Relaxed structures: Ni(111) on HfO2(001) (baddeleyite structure)

The metal film is strained to fit the substrate, and the learned potential PET-MAD placed it. DFT then relaxed the substrate's upper half and the film's two nearest planes, with the rest of the film rigid.

The substrate's slab alone (24 Hf and 48 O atoms), relaxed in r2SCAN+rVV10:
72
Lattice="5.0923 5.1839 0 -10.1846 5.1839 0 0 0 28.5022" pbc="T T F"
O 1.488 1.514 5.5
O -3.605 6.698 5.5
O 1.488 6.698 5.5
O -6.39 4.166 5.854
O -1.298 4.166 5.854
O 3.795 4.166 5.854
Hf -9.917 5.423 6.414
Hf -4.824 5.423 6.414
Hf 0.268 5.422 6.414
Hf -2.47 2.763 6.657
Hf 2.623 2.762 6.657
Hf -2.47 7.946 6.657
O -0.964 1.546 7.155
O -6.056 6.729 7.155
O -0.964 6.729 7.155
O -4.054 3.871 7.583
O 1.039 3.871 7.583
O -4.054 9.055 7.583
O -8.776 6.386 8.057
O -3.684 6.386 8.057
O 1.408 6.386 8.057
O -6.828 3.508 8.587
O -1.736 3.508 8.587
O 3.356 3.508 8.587
Hf -0.063 2.372 8.974
Hf -5.155 7.555 8.974
Hf -0.063 7.555 8.974
Hf -8.012 4.947 9.362
Hf -2.92 4.947 9.362
Hf 2.172 4.947 9.362
O -1.264 0.927 9.732
O -6.357 6.111 9.732
O -1.264 6.111 9.732
O -4.505 3.844 10.377
O 0.587 3.844 10.377
O -4.505 9.028 10.377
O 1.056 1.32 10.68
O -4.036 6.504 10.68
O 1.056 6.504 10.68
O -7.24 4.243 11.218
O -2.148 4.243 11.218
O 2.944 4.243 11.218
Hf -5.603 5.419 11.625
Hf -0.511 5.419 11.625
Hf 4.582 5.419 11.625
Hf -3.358 2.82 12.007
Hf 1.735 2.82 12.007
Hf -3.358 8.004 12.007
O -1.695 1.668 12.402
O -6.787 6.852 12.402
O -1.695 6.852 12.402
O -4.825 3.987 12.916
O 0.267 3.987 12.916
O -4.826 9.171 12.916
O 0.622 1.32 13.426
O -4.47 6.504 13.426
O 0.622 6.504 13.426
O -2.45 3.656 13.817
O 2.643 3.656 13.817
O -2.45 8.84 13.817
Hf -0.957 2.424 14.332
Hf -6.05 7.608 14.332
Hf -0.957 7.608 14.332
Hf -8.781 4.953 14.572
Hf -3.688 4.953 14.572
Hf 1.404 4.953 14.572
O -7.223 6.213 15.141
O -2.131 6.213 15.142
O 2.962 6.213 15.141
O -4.911 3.678 15.48
O 0.181 3.678 15.48
O -4.911 8.862 15.48

The strained film alone (60 Ni atoms), relaxed in r2SCAN+rVV10:
60
Lattice="5.0923 5.1839 0 -10.1846 5.1839 0 0 0 28.5022" pbc="T T F"
Ni -1.898 1.026 17.741
Ni -0.201 2.754 17.741
Ni -2.577 3.445 17.741
Ni -4.954 4.136 17.741
Ni 1.497 4.482 17.741
Ni -7.33 4.827 17.741
Ni -0.88 5.173 17.741
Ni -9.706 5.519 17.741
Ni -3.256 5.864 17.741
Ni -5.632 6.555 17.741
Ni 0.818 6.901 17.741
Ni -8.009 7.247 17.741
Ni -1.559 7.592 17.741
Ni -3.935 8.283 17.741
Ni -6.311 8.975 17.741
Ni 0.786 1.729 19.715
Ni -1.591 2.42 19.715
Ni -3.967 3.111 19.715
Ni 2.483 3.457 19.715
Ni -6.344 3.802 19.715
Ni 0.107 4.148 19.715
Ni -8.72 4.494 19.715
Ni -2.27 4.839 19.715
Ni 4.181 5.185 19.715
Ni -4.646 5.53 19.715
Ni 1.804 5.876 19.715
Ni -7.022 6.221 19.715
Ni -0.572 6.567 19.715
Ni -2.949 7.258 19.715
Ni -5.325 7.949 19.715
Ni -0.606 1.397 21.697
Ni -2.983 2.088 21.697
Ni -5.359 2.779 21.697
Ni 1.091 3.125 21.697
Ni -1.285 3.816 21.697
Ni -3.662 4.507 21.697
Ni 2.789 4.853 21.697
Ni -6.038 5.198 21.697
Ni 0.412 5.544 21.697
Ni -8.414 5.89 21.697
Ni -1.964 6.235 21.697
Ni -4.341 6.926 21.697
Ni -6.717 7.618 21.697
Ni -2.643 8.654 21.697
Ni -5.019 9.345 21.697
Ni -1.964 1.051 23.699
Ni -0.267 2.779 23.699
Ni -2.643 3.47 23.699
Ni -5.019 4.162 23.699
Ni 1.431 4.507 23.699
Ni -7.396 4.853 23.699
Ni -0.946 5.198 23.699
Ni -9.772 5.544 23.699
Ni -3.322 5.89 23.699
Ni -5.698 6.581 23.699
Ni 0.752 6.926 23.699
Ni -8.075 7.272 23.699
Ni -1.625 7.618 23.699
Ni -4.001 8.309 23.699
Ni -6.377 9 23.699
